Relaxed crystal structures

HgMo3Te2Se4 (P-6m2), relaxed in r2SCAN+rVV10:
{"group": "P-6m2", "cell": {"a": 3.379, "c": 23.142}, "sites": [["Hg", "1c", "1/3", "2/3", 0], ["Mo", "2h", "1/3", "2/3", 0.221], ["Mo", "1f", "2/3", "1/3", 0.5], ["Te", "2i", "2/3", "1/3", 0.1402], ["Se", "2i", "2/3", "1/3", 0.291], ["Se", "2h", "1/3", "2/3", 0.4294]]}

Hg2W2TeSe3 (P3m1), no spin, relaxed in r2SCAN+rVV10:
{"group": "P3m1", "cell": {"a": 3.352, "c": 19.084}, "sites": [["Hg", "1b", "1/3", "2/3", 0], ["Te", "1c", "2/3", "1/3", 0.169], ["W", "1b", "1/3", "2/3", 0.2679], ["Se", "1c", "2/3", "1/3", 0.3536], ["Se", "1b", "1/3", "2/3", 0.5223], ["W", "1c", "2/3", "1/3", 0.6086], ["Se", "1b", "1/3", "2/3", 0.695], ["Hg", "1c", "2/3", "1/3", 0.8563]]}

Hg2W2TeSe3 (P3m1), relaxed in r2SCAN+rVV10:
{"group": "P3m1", "cell": {"a": 3.352, "c": 19.084}, "sites": [["Hg", "1b", "1/3", "2/3", 0], ["Te", "1c", "2/3", "1/3", 0.169], ["W", "1b", "1/3", "2/3", 0.2679], ["Se", "1c", "2/3", "1/3", 0.3536], ["Se", "1b", "1/3", "2/3", 0.5223], ["W", "1c", "2/3", "1/3", 0.6086], ["Se", "1b", "1/3", "2/3", 0.695], ["Hg", "1c", "2/3", "1/3", 0.8563]]}

Hg2Mo4Te3Se5 (Pm), relaxed in r2SCAN+rVV10:
{"group": "Pm", "cell": {"a": 5.863, "b": 3.388, "c": 16.611, "beta": 96.87}, "sites": [["Hg", "1a", 0, 0, 0], ["Hg", "1b", 0.5112, 0.5, 0.0052], ["Te", "1a", 0.7405, 0, 0.1999], ["Te", "1b", 0.2399, 0.5, 0.1998], ["Mo", "1a", 0.1122, 0, 0.3132], ["Mo", "1b", 0.6118, 0.5, 0.313], ["Se", "1a", 0.8117, 0, 0.4109], ["Se", "1b", 0.3119, 0.5, 0.4111], ["Se", "1a", 0.2103, 0, 0.6062], ["Se", "1b", 0.7116, 0.5, 0.6035], ["Mo", "1a", 0.9063, 0, 0.7035], ["Mo", "1b", 0.4156, 0.5, 0.7032], ["Te", "1a", 0.2823, 0, 0.8161], ["Se", "1b", 0.7778, 0.5, 0.8026]]}

Hg3Mo3Te2Se4 (P321), no spin, relaxed in r2SCAN+rVV10:
{"group": "P321", "cell": {"a": 5.837, "c": 9.718}, "sites": [["Hg", "3e", 0.3265, 0, 0], ["Mo", "3f", 0.328, 0, 0.5], ["Te", "2d", "1/3", "2/3", 0.3068], ["Se", "2d", "1/3", "2/3", 0.6646], ["Se", "2c", 0, 0, 0.3296]]}

HgSb4Se7 (C2/m), relaxed in r2SCAN+rVV10:
{"group": "C2/m", "cell": {"a": 13.895, "b": 4.086, "c": 12.079, "beta": 106.43}, "sites": [["Sb", "4i", 0.1241, 0, 0.4382], ["Sb", "4i", 0.3205, 0, 0.1535], ["Hg", "2a", 0, 0, 0], ["Se", "2d", 0, 0.5, 0.5], ["Se", "4i", 0.0309, 0, 0.803], ["Se", "4i", 0.2677, 0, 0.6423], ["Se", "4i", 0.3299, 0, 0.939]]}

Tl2HgGeSe4 (I-42m), relaxed in r2SCAN+rVV10:
{"group": "I-42m", "cell": {"a": 7.971, "c": 6.809}, "sites": [["Tl", "4c", 0, 0.5, 0], ["Hg", "2b", 0, 0, 0.5], ["Ge", "2a", 0, 0, 0], ["Se", "8i", 0.167, 0.167, 0.2147]]}

HgMo3Te2Se4 (P-6m2), relaxed in r2SCAN+rVV10:
{"group": "P-6m2", "cell": {"a": 3.377, "c": 24.396}, "sites": [["Hg", "1c", "1/3", "2/3", 0], ["Mo", "2h", "1/3", "2/3", 0.2098], ["Mo", "1d", "1/3", "2/3", 0.5], ["Te", "2i", "2/3", "1/3", 0.133], ["Se", "2i", "2/3", "1/3", 0.2761], ["Se", "2i", "2/3", "1/3", 0.433]]}
